Relaxed surfaces of ScMoP3O12 (R-3)

Miller indices refer to the conventional cell with roughly a = 8.7 Å, c = 22.2 Å. A slab's termination, or an adsorbate's site, needn't be the most stable one. Unless it was free, the lattice is the bulk crystal's, which may come from another functional.

A (0001) slab (4 Mo, 48 O, 12 P and 4 Sc atoms), relaxed in r2SCAN:
68
Lattice="8.6152 0 0 -4.3076 7.461 0 0 0 28.7214" pbc="T T F"
O 1.68 0.471 7.838
O 7.367 1.22 7.838
O 3.875 5.77 7.838
Mo 0 0 8.588
O -1.056 3.592 8.862
O 1.725 4.751 8.862
O -0.669 6.579 8.862
P 2.61 0.161 9.151
P 7.171 2.18 9.151
P 3.142 5.12 9.151
O 3.07 1.435 9.759
O 5.838 1.941 9.759
O 4.015 4.085 9.759
O -0.304 1.399 9.917
O 3.248 6.499 9.917
O -2.944 7.025 9.917
Sc 0 4.974 10.013
Sc 4.308 2.487 11.071
O 0.336 3.421 11.357
O -1.513 5.46 11.357
O 1.177 6.041 11.357
O 4.786 0.851 12.27
O 2.651 2.891 12.27
O 5.485 3.72 12.27
P 1.172 2.898 12.474
P -2.384 4.997 12.474
P 1.212 7.027 12.474
O 0.692 1.412 12.775
O -3.431 6.156 12.775
O 2.739 7.354 12.775
Mo 0 0 13.788
O 0.828 3.661 13.797
O -1.551 4.913 13.797
O 0.723 6.347 13.797
O 1.551 0.061 14.924
O 7.787 1.313 14.924
Mo 0 4.974 14.934
O 3.585 6.088 14.924
O -0.692 3.562 15.946
O 1.568 5.081 15.946
O -0.877 6.279 15.946
P -1.172 2.076 16.248
P 3.096 5.408 16.248
P -1.924 7.438 16.248
O 3.13 1.254 16.452
O 5.964 2.083 16.452
O 3.829 4.123 16.452
O -0.336 1.553 17.365
O 3.131 6.394 17.365
O -2.795 6.975 17.365
Sc 4.308 2.487 17.651
Sc 0 0 18.708
O 0.304 3.575 18.804
O -1.363 5.41 18.804
O 1.06 5.936 18.804
O 4.6 0.889 18.962
O 2.777 3.033 18.962
O 5.546 3.539 18.962
P 1.445 2.794 19.571
P -2.61 4.813 19.571
P 1.165 7.315 19.571
O 6.891 0.223 19.86
O 1.056 1.382 19.86
O 4.977 5.856 19.86
Mo 0 4.974 20.133
O 1.248 3.754 20.883
O -1.68 4.503 20.883
O 0.432 6.665 20.883

A (01-12) slab (4 Mo, 48 O, 12 P and 4 Sc atoms), relaxed in r2SCAN with the first 24 atoms held:
68
Lattice="8.6152 0 0 0 8.9675 0 0 0 27.2224" pbc="T T F"
O 1.236 8.655 11.474
O 1.576 5.674 11.618
Mo 4.308 2.528 11.847
Sc 0 7.043 11.868
O 7.35 5.376 12.066
O 6.939 8.232 12.108
P 7.366 3.891 12.224
P 5.453 8.295 12.242
O 5.034 0.836 12.351
O 5.863 3.42 12.395
O 8.176 3.304 13.333
O 3.564 2.641 13.564
O 5.051 7.708 13.658
O 0.44 7.044 13.89
O 2.753 6.928 14.828
O 3.581 0.546 14.871
P 3.162 2.053 14.98
P 1.249 6.458 14.999
O 1.676 2.116 15.115
O 1.265 4.973 15.157
Sc 0 3.305 15.354
Mo 4.308 7.82 15.375
O 7.039 4.674 15.605
O 7.379 1.694 15.748
O 0.637 2.89 7.479
O 4.659 2.377 7.714
O 7.722 4.722 8.497
O 7.007 2.052 8.602
P 5.462 1.69 8.724
O 5.837 6.353 8.658
O 5.42 0.173 8.84
Mo 0.012 2.898 9.024
P 7.22 6.007 9.017
Sc 4.202 7.554 9.3
O 2.677 8.816 9.388
O 3.057 5.882 9.552
O 0.765 1.335 9.698
O 8.118 6.928 9.729
O 1.496 3.953 9.757
O 5.102 2.262 10.18
P 1.877 0.56 10.453
P 2.356 4.974 10.539
O 7.763 3.265 10.875
O 2.737 1.617 11.187
O 4.635 7.558 11.221
O 3.467 4.119 11.279
O 5.148 6.229 15.943
O 3.98 2.791 16.001
O 5.878 8.731 16.036
O 0.853 7.084 16.348
P 6.259 5.375 16.683
P 6.738 0.821 16.77
O 3.513 8.087 17.043
O 7.85 0.046 17.524
O 0.497 3.421 17.494
O 7.12 6.396 17.465
O 5.558 4.466 17.67
O 5.938 1.532 17.834
Sc 4.414 2.795 17.922
P 1.395 4.342 18.206
Mo 8.603 7.45 18.199
O 3.195 1.208 18.383
P 3.153 8.659 18.498
O 2.779 3.996 18.565
O 1.609 8.297 18.621
O 0.893 5.626 18.726
O 3.956 7.972 19.508
O 7.979 7.459 19.744
